Relaxed structures: P21/c Pd7Se2(10-1) on Pnma BeAl2O4(101)

1 cell of Pd7Se2(10-1) on 1 of BeAl2O4(101), with [010] along [010]; the film is strained by +1.8% and −2.8% in the plane and +0.5% along its normal. The learned potential PET-MAD placed the film on the substrate, for up to three pairs of terminations. DFT then relaxed up to 6 Å on each side of the interface, with the rest of the substrate held and the rest of the film rigid, and the same atoms of each slab alone.

The interface (40 Al, 20 Be, 80 O, 35 Pd and 10 Se atoms), relaxed in r2SCAN+rVV10:
185
Lattice="5.4603 0 0 0 10.3644 0 0 0 46.08" pbc="T T F"
Be 4.094 2.977 6.857
O 2.878 3.815 7.185
O 5.31 3.815 7.186
O 1.364 8.084 7.546
Be 1.362 6.545 7.59
O 4.094 8.642 7.607
O 4.095 1.707 7.857
Al 4.094 5.035 7.938
Al 4.095 10.342 8.131
O 1.365 1.666 8.393
O 0.03 6.17 8.361
O 2.697 6.17 8.359
Al 2.735 8.07 8.74
Al 5.454 8.07 8.74
Al 0.069 2.843 8.772
Al 2.662 2.843 8.772
O 2.802 9.923 9.316
O 5.388 9.922 9.318
O 4.095 3.918 9.399
O 1.365 3.943 9.619
Al 1.365 0.601 9.934
Al 1.365 5.741 10.009
O 1.364 7.635 10.036
O 4.095 7.92 10.119
Be 4.095 9.532 10.314
O 0.074 1.96 10.536
O 2.655 1.96 10.536
Be 4.096 4.647 10.776
Be 1.365 2.897 10.939
O 2.825 5.623 11.162
O 5.365 5.624 11.163
Be 1.365 8.312 11.468
O 1.365 9.991 11.555
Al 4.095 1.847 11.733
O 4.095 10.26 11.663
Al 4.095 7.041 11.769
O 4.095 3.668 12.089
O 1.365 3.556 12.363
O 0.083 8.037 12.481
O 2.647 8.037 12.481
Al 0 4.723 12.853
Al 2.73 4.723 12.853
Al 0 9.906 12.853
Al 2.73 9.906 12.853
O 2.813 1.41 13.225
O 5.377 1.41 13.225
O 4.095 5.891 13.343
O 1.365 5.779 13.617
Al 1.365 2.401 13.922
Al 1.365 7.603 13.962
O 1.365 9.54 14.065
Be 4.095 1.145 14.216
O 4.095 9.822 14.153
O 0.083 3.82 14.53
O 2.647 3.82 14.53
Be 4.095 6.576 14.743
Be 1.365 4.752 14.958
O 2.813 7.507 15.17
O 5.377 7.507 15.17
O 1.365 1.505 15.547
Be 1.365 10.182 15.485
O 4.095 1.788 15.636
Al 4.095 3.724 15.739
Al 4.095 8.926 15.779
O 4.095 5.548 16.083
O 1.365 5.436 16.357
O 0.083 9.918 16.475
O 2.647 9.918 16.475
Al 0 1.421 16.847
Al 2.73 1.421 16.847
Al 0 6.604 16.847
Al 2.73 6.604 16.847
O 2.813 3.29 17.22
O 5.377 3.29 17.22
O 4.095 7.771 17.337
O 1.365 7.659 17.611
Al 1.365 4.282 17.916
Al 1.365 9.483 17.956
O 1.365 1.055 18.059
O 4.095 1.338 18.148
Be 4.095 3.026 18.21
O 0.083 5.7 18.525
O 2.647 5.7 18.525
Be 4.095 8.456 18.737
Be 1.365 6.632 18.952
O 2.813 9.388 19.164
O 5.377 9.388 19.164
Be 1.365 1.698 19.479
O 1.365 3.385 19.541
O 4.095 3.668 19.63
Al 4.095 5.605 19.733
Al 4.095 0.442 19.773
O 4.095 7.429 20.077
O 1.365 7.317 20.352
O 0.083 1.433 20.469
O 2.647 1.433 20.469
Al 0 3.302 20.841
Al 2.73 3.302 20.841
Al 0 8.484 20.841
Al 2.73 8.484 20.841
O 2.813 5.17 21.214
O 5.377 5.17 21.214
O 4.095 9.651 21.331
O 1.365 9.539 21.606
Al 1.369 1.001 21.944
Al 1.366 6.159 21.929
O 1.365 2.953 22.052
O 4.09 3.225 22.159
Be 4.094 4.901 22.227
O 0.093 7.572 22.533
O 2.643 7.571 22.529
Be 4.094 10.333 22.728
Be 1.372 8.534 22.907
O 2.811 0.903 23.136
O 5.388 0.902 23.126
Be 1.36 3.644 23.441
O 1.366 5.279 23.593
O 4.092 5.562 23.663
Al 4.096 7.469 23.722
Al 4.072 2.281 23.795
O 4.104 9.282 24.042
O 1.388 9.252 24.273
O 0.058 3.31 24.44
O 2.623 3.29 24.473
Al 2.79 0.028 24.849
Al 5.438 0.041 24.802
Al 5.453 5.173 24.941
Al 2.736 5.151 24.955
O 4.115 1.159 25.284
O 2.802 7.04 25.32
O 5.404 7.04 25.324
O 1.395 1.088 25.645
Al 1.283 2.868 25.722
Al 1.384 8.115 25.741
O 1.365 4.67 26.129
O 4.096 5.109 26.17
Be 4.096 6.678 26.275
O 0.172 9.414 26.366
O 2.578 9.412 26.458
Be 1.362 10.348 26.872
Pd 4.245 9.212 27.849
Se 5.453 2.6 28.02
Pd 1.041 5.248 28.305
Pd 3.389 1.401 28.718
Pd 1.069 7.942 28.661
Pd 3.745 4.162 28.775
Pd 0.715 0.401 29.025
Pd 3.58 6.786 29.014
Se 2.738 9.501 29.619
Pd 1.478 2.863 29.947
Se 0.196 6.324 30.305
Pd 4.798 8.983 30.866
Pd 4.656 1.435 31.126
Pd 2.304 5.271 31.057
Pd 4.997 4.198 31.308
Pd 1.893 7.975 31.416
Pd 2.027 0.462 31.659
Se 2.896 3.03 31.939
Pd 4.209 6.658 32.442
Se 5.447 10.323 32.961
Pd 0.922 2.538 33.315
Pd 1.039 5.354 33.507
Pd 3.337 9.13 33.517
Pd 3.77 1.537 33.848
Pd 0.608 8.125 33.837
Pd 3.65 4.355 34.037
Se 2.771 6.981 34.491
Pd 1.44 0.168 34.919
Se 0.211 3.893 35.379
Pd 4.851 6.414 35.725
Pd 2.315 2.657 35.952
Pd 4.53 9.145 36.076
Pd 5.027 1.648 36.234
Pd 2.055 5.381 36.205
Pd 1.752 8.13 36.582
Se 2.885 0.446 36.886
Pd 4.268 4.132 37.375
Pd 0.794 0.117 38.164
Pd 3.508 6.612 38.321
Pd 1.017 2.862 38.392
Se 0.045 8.08 38.401
Pd 0.795 5.744 38.535
Pd 3.689 1.819 38.723
Pd 3.405 9.357 38.738
Se 2.722 4.362 39.262

The slab of Pnma BeAl2O4(101) alone (40 Al, 20 Be and 80 O atoms), relaxed in r2SCAN+rVV10:
140
Lattice="5.4603 0 0 0 10.3644 0 0 0 33.6" pbc="T T F"
Be 4.094 2.977 6.809
O 2.878 3.815 7.138
O 5.31 3.815 7.139
Be 1.362 6.545 7.542
O 1.364 8.084 7.498
O 4.094 8.642 7.559
O 4.095 1.707 7.81
Al 4.094 5.035 7.89
Al 4.095 10.342 8.084
O 1.365 1.666 8.346
O 0.03 6.17 8.314
O 2.697 6.17 8.311
Al 0.069 2.843 8.725
Al 2.662 2.843 8.724
Al 2.735 8.07 8.693
Al 5.454 8.07 8.692
O 2.802 9.923 9.269
O 5.388 9.922 9.271
O 4.095 3.918 9.352
O 1.365 3.943 9.572
Al 1.365 0.601 9.887
Al 1.365 5.741 9.962
O 1.364 7.635 9.989
O 4.095 7.92 10.072
Be 4.095 9.532 10.266
O 0.074 1.96 10.489
O 2.655 1.96 10.488
Be 4.096 4.647 10.728
Be 1.365 2.897 10.892
O 2.825 5.623 11.115
O 5.365 5.624 11.116
Be 1.365 8.312 11.421
O 1.365 9.991 11.507
O 4.095 10.26 11.615
Al 4.095 1.847 11.685
Al 4.095 7.041 11.721
O 4.095 3.668 12.042
O 1.365 3.556 12.316
O 0.083 8.037 12.434
O 2.647 8.037 12.434
Al 0 4.723 12.806
Al 2.73 4.723 12.806
Al 0 9.906 12.806
Al 2.73 9.906 12.806
O 2.813 1.41 13.178
O 5.377 1.41 13.178
O 4.095 5.891 13.296
O 1.365 5.779 13.57
Al 1.365 2.401 13.874
Al 1.365 7.603 13.915
O 1.365 9.54 14.018
O 4.095 9.822 14.106
Be 4.095 1.145 14.168
O 0.083 3.82 14.483
O 2.647 3.82 14.483
Be 4.095 6.576 14.696
Be 1.365 4.752 14.91
O 2.813 7.507 15.123
O 5.377 7.507 15.123
Be 1.365 10.182 15.438
O 1.365 1.505 15.5
O 4.095 1.788 15.588
Al 4.095 3.724 15.691
Al 4.095 8.926 15.732
O 4.095 5.548 16.036
O 1.365 5.436 16.31
O 0.083 9.918 16.428
O 2.647 9.918 16.428
Al 0 1.421 16.8
Al 2.73 1.421 16.8
Al 0 6.604 16.8
Al 2.73 6.604 16.8
O 2.813 3.29 17.172
O 5.377 3.29 17.172
O 4.095 7.771 17.29
O 1.365 7.659 17.564
Al 1.365 4.282 17.869
Al 1.365 9.483 17.909
O 1.365 1.055 18.012
O 4.095 1.338 18.1
Be 4.095 3.026 18.163
O 0.083 5.7 18.477
O 2.647 5.7 18.477
Be 4.095 8.456 18.69
Be 1.365 6.632 18.904
O 2.813 9.388 19.117
O 5.377 9.388 19.117
Be 1.365 1.698 19.432
O 1.365 3.385 19.494
O 4.095 3.668 19.582
Al 4.095 0.442 19.726
Al 4.095 5.605 19.685
O 4.095 7.429 20.03
O 1.365 7.317 20.304
O 0.083 1.433 20.422
O 2.647 1.433 20.422
Al 0 3.302 20.794
Al 2.73 3.302 20.794
Al 0 8.484 20.794
Al 2.73 8.484 20.794
O 2.813 5.17 21.166
O 5.377 5.17 21.166
O 4.095 9.651 21.284
O 1.365 9.539 21.558
Al 1.365 0.994 21.914
Al 1.365 6.165 21.878
O 1.365 2.947 21.989
O 4.095 3.216 22.095
Be 4.095 4.897 22.182
O 0.094 7.584 22.485
O 2.637 7.584 22.485
Be 4.096 10.312 22.709
Be 1.365 8.559 22.873
O 2.804 0.883 23.115
O 5.387 0.883 23.116
Be 1.366 3.673 23.339
O 1.366 5.286 23.534
O 4.096 5.571 23.613
Al 4.095 7.468 23.641
Al 4.096 2.243 23.716
O 4.096 9.265 24.031
O 1.365 9.288 24.248
O 0.071 3.286 24.338
O 2.66 3.286 24.337
Al 2.799 -0.001 24.882
Al 5.392 -0.001 24.882
Al 0.007 5.139 24.912
Al 2.725 5.139 24.912
O 4.096 1.175 25.26
O 2.765 7.042 25.285
O 5.428 7.041 25.286
Al 1.366 2.871 25.527
Al 1.366 8.175 25.713
O 1.366 1.143 25.793
O 1.366 4.57 26.046
O 4.096 5.134 26.105
Be 4.097 6.67 26.064
O 0.152 9.395 26.465
O 2.58 9.395 26.464
Be 1.366 10.236 26.799

The strained slab of P21/c Pd7Se2(10-1) alone (35 Pd and 10 Se atoms), relaxed in r2SCAN+rVV10:
45
Lattice="5.4603 0 0 0 10.3644 0 0 0 25.6" pbc="T T F"
Pd 4.271 9.04 6.96
Se 5.455 2.678 7.253
Pd 3.434 1.34 7.899
Pd 1.022 5.066 7.87
Pd 1.041 7.824 7.892
Pd 0.639 0.37 8.09
Pd 3.728 4.072 8.236
Pd 3.579 6.759 8.426
Se 2.67 9.481 8.588
Pd 1.489 2.725 9.241
Se 0.152 6.439 9.712
Pd 4.7 9.003 10.075
Pd 4.67 1.412 10.308
Pd 2.297 5.205 10.377
Pd 5.048 4.183 10.633
Pd 1.891 7.956 10.646
Pd 2.037 0.368 10.822
Se 2.939 2.951 11.206
Pd 4.192 6.652 11.733
Se 0.008 10.304 12.175
Pd 0.927 2.523 12.574
Pd 1.044 5.339 12.765
Pd 3.342 9.115 12.776
Pd 3.775 1.522 13.106
Pd 0.614 8.11 13.095
Pd 3.655 4.34 13.295
Se 2.776 6.966 13.749
Pd 1.445 0.152 14.177
Se 0.216 3.878 14.637
Pd 4.856 6.399 14.983
Pd 2.32 2.642 15.211
Pd 4.536 9.13 15.335
Pd 5.032 1.633 15.492
Pd 2.06 5.366 15.464
Pd 1.757 8.115 15.841
Se 2.89 0.431 16.145
Pd 4.273 4.117 16.634
Pd 0.799 0.102 17.423
Pd 3.513 6.597 17.58
Pd 1.022 2.847 17.651
Se 0.05 8.065 17.66
Pd 0.8 5.729 17.794
Pd 3.694 1.804 17.982
Pd 3.41 9.342 17.997
Se 2.727 4.347 18.521

The interface (40 Al, 20 Be, 80 O, 35 Pd and 10 Se atoms), relaxed in r2SCAN+rVV10:
185
Lattice="5.4603 0 0 0 10.3644 0 0 0 46.08" pbc="T T F"
Be 4.094 2.977 6.763
O 2.878 3.815 7.091
O 5.31 3.815 7.093
Be 1.362 6.545 7.495
O 1.364 8.084 7.452
O 4.094 8.642 7.513
O 4.095 1.707 7.763
Al 4.094 5.035 7.843
Al 4.095 10.342 8.037
O 1.365 1.666 8.299
O 0.03 6.17 8.267
O 2.697 6.17 8.265
Al 2.735 8.07 8.646
Al 5.454 8.07 8.646
Al 0.069 2.843 8.678
Al 2.662 2.843 8.678
O 2.802 9.923 9.222
O 5.388 9.922 9.224
O 4.095 3.918 9.305
O 1.365 3.943 9.525
Al 1.365 0.601 9.84
Al 1.365 5.741 9.915
O 1.364 7.635 9.942
O 4.095 7.92 10.025
Be 4.095 9.532 10.22
O 0.074 1.96 10.442
O 2.655 1.96 10.442
Be 4.096 4.647 10.682
Be 1.365 2.897 10.845
O 2.825 5.623 11.068
O 5.365 5.624 11.069
Be 1.365 8.312 11.374
O 1.365 9.991 11.461
Al 4.095 1.847 11.639
O 4.095 10.26 11.569
Al 4.095 7.041 11.675
O 4.095 3.668 11.995
O 1.365 3.556 12.269
O 0.083 8.037 12.387
O 2.647 8.037 12.387
Al 0 4.723 12.759
Al 2.73 4.723 12.759
Al 0 9.906 12.759
Al 2.73 9.906 12.759
O 2.813 1.41 13.131
O 5.377 1.41 13.131
O 4.095 5.891 13.249
O 1.365 5.779 13.523
Al 1.365 2.401 13.828
Al 1.365 7.603 13.868
O 1.365 9.54 13.971
Be 4.095 1.145 14.122
O 4.095 9.822 14.059
O 0.083 3.82 14.437
O 2.647 3.82 14.437
Be 4.095 6.576 14.649
Be 1.365 4.752 14.864
O 2.813 7.507 15.076
O 5.377 7.507 15.076
Be 1.365 10.182 15.391
O 1.365 1.505 15.453
O 4.095 1.788 15.541
Al 4.095 3.724 15.645
Al 4.095 8.926 15.685
O 4.095 5.548 15.989
O 1.365 5.436 16.263
O 0.083 9.918 16.381
O 2.647 9.918 16.381
Al 0 1.421 16.753
Al 2.73 1.421 16.753
Al 0 6.604 16.753
Al 2.73 6.604 16.753
O 2.813 3.29 17.126
O 5.377 3.29 17.126
O 4.095 7.771 17.243
O 1.365 7.659 17.517
Al 1.365 4.282 17.822
Al 1.365 9.483 17.862
O 1.365 1.055 17.965
O 4.095 1.338 18.054
Be 4.095 3.026 18.116
O 0.083 5.7 18.431
O 2.647 5.7 18.431
Be 4.095 8.456 18.643
Be 1.365 6.632 18.858
O 2.813 9.388 19.07
O 5.377 9.388 19.07
Be 1.365 1.698 19.385
O 1.365 3.385 19.447
O 4.095 3.668 19.536
Al 4.095 5.605 19.639
Al 4.095 0.442 19.679
O 4.095 7.429 19.983
O 1.365 7.317 20.257
O 0.083 1.433 20.375
O 2.647 1.433 20.375
Al 0 3.302 20.747
Al 2.73 3.302 20.747
Al 0 8.484 20.747
Al 2.73 8.484 20.747
O 2.813 5.17 21.12
O 5.377 5.17 21.12
O 4.095 9.651 21.237
O 1.365 9.539 21.512
Al 1.363 6.164 21.823
Al 1.367 0.997 21.864
O 1.365 2.95 21.952
O 4.098 3.223 22.059
Be 4.093 4.897 22.132
O 0.092 7.579 22.436
O 2.643 7.575 22.43
Be 4.096 10.328 22.648
Be 1.373 8.542 22.822
O 2.811 0.898 23.054
O 5.385 0.892 23.053
Be 1.36 3.647 23.328
O 1.352 5.283 23.474
O 4.085 5.565 23.57
Al 4.095 7.48 23.613
Al 4.102 2.265 23.693
O 4.096 9.28 23.969
O 1.389 9.257 24.194
O 0.083 3.291 24.348
O 2.66 3.315 24.326
Al 2.785 0.021 24.788
Al 5.416 0.017 24.785
Al 2.699 5.187 24.825
Al 5.449 5.164 24.834
O 4.097 1.168 25.212
O 5.389 7.046 25.207
O 2.761 7.061 25.196
O 1.365 1.083 25.56
Al 1.41 2.872 25.58
Al 1.335 8.153 25.663
O 1.331 4.671 25.991
O 4.071 5.133 26.052
Be 4.074 6.755 26.119
O 0.153 9.399 26.356
O 2.585 9.409 26.445
Be 1.331 10.319 26.798
Se 2.702 2.801 27.861
Pd 3.418 8.182 28.135
Pd 3.775 5.438 28.185
Pd 0.697 1.51 28.527
Pd 1.044 4.466 28.532
Pd 3.351 0.558 28.648
Pd 0.707 7.21 28.852
Se 5.379 9.636 29.21
Pd 4.269 3.058 29.701
Se 2.873 6.696 30.01
Pd 1.941 9.289 30.587
Pd 4.996 5.518 30.811
Pd 2.023 1.726 30.858
Pd 2.279 4.495 30.999
Pd 4.527 8.248 31.081
Pd 4.78 0.67 31.277
Se 0.219 3.266 31.652
Pd 1.45 6.929 32.144
Se 2.714 0.212 32.668
Pd 3.668 2.828 33.029
Pd 3.752 5.6 33.217
Pd 0.589 9.376 33.227
Pd 3.321 8.371 33.546
Pd 1.022 1.784 33.557
Pd 0.902 4.601 33.746
Se 5.431 7.18 34.134
Pd 4.174 0.458 34.605
Se 2.921 4.139 35.107
Pd 2.041 6.701 35.468
Pd 5.023 2.917 35.694
Pd 1.863 9.514 35.687
Pd 2.271 1.922 35.948
Pd 4.706 5.686 35.964
Pd 4.688 8.483 36.248
Se 0.127 0.681 36.633
Pd 1.479 4.386 37.089
Se 2.624 7.98 37.63
Pd 3.521 0.36 37.85
Pd 3.689 3.04 38.141
Pd 0.627 6.762 38.254
Pd 3.455 5.795 38.375
Pd 0.971 2.041 38.466
Pd 1.012 9.623 38.452
Se 5.449 4.43 39.057
Pd 4.173 8.44 39.336

The strained slab of P21/c Pd7Se2(10-1) alone (35 Pd and 10 Se atoms), relaxed in r2SCAN+rVV10:
45
Lattice="5.4603 0 0 0 10.3644 0 0 0 25.6" pbc="T T F"
Se 2.753 2.833 7.043
Se 0.148 9.476 7.49
Pd 3.732 5.349 7.587
Pd 3.52 8.217 7.634
Pd 0.801 1.459 7.722
Pd 1.051 4.322 7.931
Pd 3.581 0.574 7.992
Pd 0.767 7.107 8.143
Pd 4.297 3.042 8.944
Se 2.878 6.721 9.378
Pd 1.622 9.486 9.541
Pd 2.054 1.791 10.063
Pd 5.05 5.507 10.077
Pd 2.338 4.509 10.324
Pd 4.542 8.295 10.278
Pd 4.84 0.703 10.526
Se 0.232 3.244 10.928
Pd 1.462 7.013 11.349
Se 2.743 0.128 11.739
Pd 3.673 2.822 12.29
Pd 3.775 5.613 12.44
Pd 0.613 9.389 12.451
Pd 1.046 1.796 12.781
Pd 3.345 8.384 12.77
Pd 0.926 4.614 12.97
Se 5.454 7.193 13.358
Pd 4.197 0.471 13.829
Se 2.945 4.151 14.331
Pd 2.064 6.714 14.692
Pd 5.047 2.929 14.918
Pd 1.886 9.526 14.911
Pd 2.295 1.935 15.172
Pd 4.73 5.699 15.188
Pd 4.712 8.495 15.472
Se 0.15 0.694 15.857
Pd 1.502 4.398 16.313
Se 2.647 7.993 16.854
Pd 3.544 0.373 17.074
Pd 3.713 3.052 17.365
Pd 0.651 6.775 17.478
Pd 3.479 5.808 17.599
Pd 0.995 2.054 17.69
Pd 1.035 9.635 17.675
Se 0.013 4.442 18.281
Pd 4.197 8.453 18.56

The interface (40 Al, 20 Be, 80 O, 35 Pd and 10 Se atoms), relaxed in r2SCAN+rVV10:
185
Lattice="5.4603 0 0 0 10.3644 0 0 0 46.08" pbc="T T F"
Be 4.094 2.977 6.791
O 2.878 3.815 7.119
O 5.31 3.815 7.12
Be 1.362 6.545 7.524
O 1.364 8.084 7.48
O 4.094 8.642 7.541
O 4.095 1.707 7.791
Al 4.094 5.035 7.871
Al 4.095 10.342 8.065
O 1.365 1.666 8.327
O 0.03 6.17 8.295
O 2.697 6.17 8.293
Al 0.069 2.843 8.706
Al 2.662 2.843 8.706
Al 2.735 8.07 8.674
Al 5.454 8.07 8.674
O 4.095 3.918 9.333
O 2.802 9.923 9.25
O 5.388 9.922 9.252
O 1.365 3.943 9.553
Al 1.365 0.601 9.868
Al 1.365 5.741 9.943
O 1.364 7.635 9.97
O 4.095 7.92 10.053
Be 4.095 9.532 10.248
O 0.074 1.96 10.47
O 2.655 1.96 10.47
Be 4.096 4.647 10.71
Be 1.365 2.897 10.873
O 2.825 5.623 11.097
O 5.365 5.624 11.097
Be 1.365 8.312 11.402
O 1.365 9.991 11.489
O 4.095 10.26 11.597
Al 4.095 1.847 11.667
Al 4.095 7.041 11.703
O 4.095 3.668 12.023
O 1.365 3.556 12.297
O 0.083 8.037 12.415
O 2.647 8.037 12.415
Al 0 4.723 12.787
Al 2.73 4.723 12.787
Al 0 9.906 12.787
Al 2.73 9.906 12.787
O 2.813 1.41 13.159
O 5.377 1.41 13.159
O 4.095 5.891 13.277
O 1.365 5.779 13.551
Al 1.365 2.401 13.856
Al 1.365 7.603 13.896
O 1.365 9.54 13.999
Be 4.095 1.145 14.15
O 4.095 9.822 14.087
O 0.083 3.82 14.464
O 2.647 3.82 14.464
Be 4.095 6.576 14.677
Be 1.365 4.752 14.892
O 2.813 7.507 15.104
O 5.377 7.507 15.104
Be 1.365 10.182 15.419
O 1.365 1.505 15.481
O 4.095 1.788 15.57
Al 4.095 3.724 15.673
Al 4.095 8.926 15.713
O 4.095 5.548 16.017
O 1.365 5.436 16.291
O 0.083 9.918 16.409
O 2.647 9.918 16.409
Al 0 1.421 16.781
Al 2.73 1.421 16.781
Al 0 6.604 16.781
Al 2.73 6.604 16.781
O 2.813 3.29 17.154
O 5.377 3.29 17.154
O 4.095 7.771 17.271
O 1.365 7.659 17.545
Al 1.365 4.282 17.85
Al 1.365 9.483 17.89
O 1.365 1.055 17.993
O 4.095 1.338 18.082
Be 4.095 3.026 18.144
O 0.083 5.7 18.459
O 2.647 5.7 18.459
Be 4.095 8.456 18.671
Be 1.365 6.632 18.886
O 2.813 9.388 19.098
O 5.377 9.388 19.098
Be 1.365 1.698 19.413
O 1.365 3.385 19.475
O 4.095 3.668 19.564
Al 4.095 0.442 19.707
Al 4.095 5.605 19.667
O 4.095 7.429 20.011
O 1.365 7.317 20.286
O 0.083 1.433 20.403
O 2.647 1.433 20.403
Al 0 3.302 20.776
Al 2.73 3.302 20.776
Al 0 8.484 20.776
Al 2.73 8.484 20.776
O 2.813 5.17 21.148
O 5.377 5.17 21.148
O 4.095 9.651 21.265
O 1.365 9.539 21.54
Al 1.367 0.999 21.885
Al 1.366 6.159 21.857
O 1.366 2.945 21.976
O 4.097 3.222 22.083
Be 4.095 4.903 22.16
O 0.095 7.585 22.467
O 2.642 7.584 22.47
Be 4.088 10.322 22.677
Be 1.369 8.546 22.854
O 2.804 0.888 23.083
O 5.381 0.887 23.075
Be 1.367 3.645 23.352
O 1.363 5.281 23.496
O 4.094 5.583 23.585
Al 4.105 7.478 23.64
Al 4.1 2.27 23.717
O 4.095 9.28 24.008
O 1.369 9.258 24.241
O 2.663 3.293 24.344
O 0.088 3.277 24.356
Al 2.775 0.033 24.818
Al 5.418 0.045 24.79
Al -0.001 5.136 24.869
Al 2.717 5.155 24.871
O 4.093 1.169 25.24
O 2.784 7.055 25.287
O 5.413 7.053 25.27
O 1.349 1.094 25.605
Al 1.407 2.887 25.611
Al 1.376 8.146 25.698
O 1.355 4.654 25.993
O 4.086 5.1 26.054
Be 4.104 6.642 26.108
O 0.154 9.422 26.405
O 2.576 9.43 26.461
Be 1.354 10.352 26.859
Se 2.426 2.631 28.04
Pd 4.26 9.49 27.98
Se 5.366 6.002 28.643
Pd 1.077 0.711 29.039
Pd 0.5 3.535 29.187
Pd 3.326 7.13 29.303
Pd 3.452 4.375 29.428
Pd 0.64 8.257 29.512
Pd 3.785 1.562 29.769
Se 2.773 9.468 29.812
Pd 1.373 5.766 30.593
Se 0.188 2.012 31.278
Pd 4.681 9.819 31.427
Pd 2.3 3.237 31.683
Pd 4.614 7.06 31.679
Pd 1.919 0.434 31.942
Pd 4.982 4.295 31.934
Pd 1.983 8.062 32.169
Se 2.874 5.493 32.544
Pd 4.136 1.806 33.118
Se 5.419 8.509 33.535
Pd 0.897 5.924 33.92
Pd 1.014 3.108 34.112
Pd 3.312 9.697 34.123
Pd 0.583 0.337 34.442
Pd 3.745 6.925 34.453
Pd 3.636 4.13 34.585
Se 2.728 1.473 35.113
Pd 1.401 8.31 35.531
Se 0.165 4.516 36.039
Pd 4.841 2.058 36.283
Pd 2.325 5.803 36.492
Pd 4.483 9.651 36.689
Pd 2.082 3.141 36.826
Pd 5.026 6.741 36.805
Pd 1.609 0.363 37.209
Se 2.849 7.982 37.483
Pd 4.222 4.279 38.053
Pd 3.54 1.73 38.69
Pd 0.746 8.249 38.758
Pd 1.162 5.367 38.852
Pd 0.766 2.609 39.013
Se 0.059 0.293 39.173
Pd 3.719 6.625 39.243
Pd 3.334 9.447 39.333

The strained slab of P21/c Pd7Se2(10-1) alone (35 Pd and 10 Se atoms), relaxed in r2SCAN+rVV10:
45
Lattice="5.4603 0 0 0 10.3644 0 0 0 25.6" pbc="T T F"
Se 2.472 2.605 7.122
Pd 4.26 9.912 7.554
Se 5.343 5.943 7.691
Pd 1.2 0.767 8.263
Pd 0.591 3.538 8.317
Pd 3.346 7.156 8.412
Pd 3.482 4.42 8.521
Pd 0.574 8.187 8.581
Pd 3.77 1.755 8.989
Se 2.627 9.342 9.13
Pd 1.373 5.773 9.698
Se 0.237 2.019 10.415
Pd 4.73 9.874 10.55
Pd 4.619 7.097 10.805
Pd 2.307 3.283 10.858
Pd 1.951 0.452 11.132
Pd 4.991 4.315 11.07
Pd 1.991 8.063 11.338
Se 2.882 5.545 11.669
Pd 4.162 1.831 12.261
Se 5.426 8.531 12.687
Pd 0.904 5.946 13.072
Pd 1.021 3.13 13.264
Pd 3.319 9.718 13.274
Pd 0.59 0.358 13.594
Pd 3.752 6.946 13.605
Pd 3.644 4.152 13.737
Se 2.736 1.495 14.265
Pd 1.409 8.331 14.683
Se 0.172 4.537 15.191
Pd 4.848 2.079 15.434
Pd 2.332 5.824 15.644
Pd 4.49 9.672 15.841
Pd 2.09 3.163 15.978
Pd 5.033 6.763 15.957
Pd 1.617 0.385 16.361
Se 2.856 8.004 16.635
Pd 4.229 4.301 17.205
Pd 3.547 1.752 17.842
Pd 0.754 8.271 17.91
Pd 1.169 5.388 18.004
Pd 0.773 2.63 18.164
Se 0.067 0.314 18.325
Pd 3.726 6.647 18.395
Pd 3.341 9.468 18.485
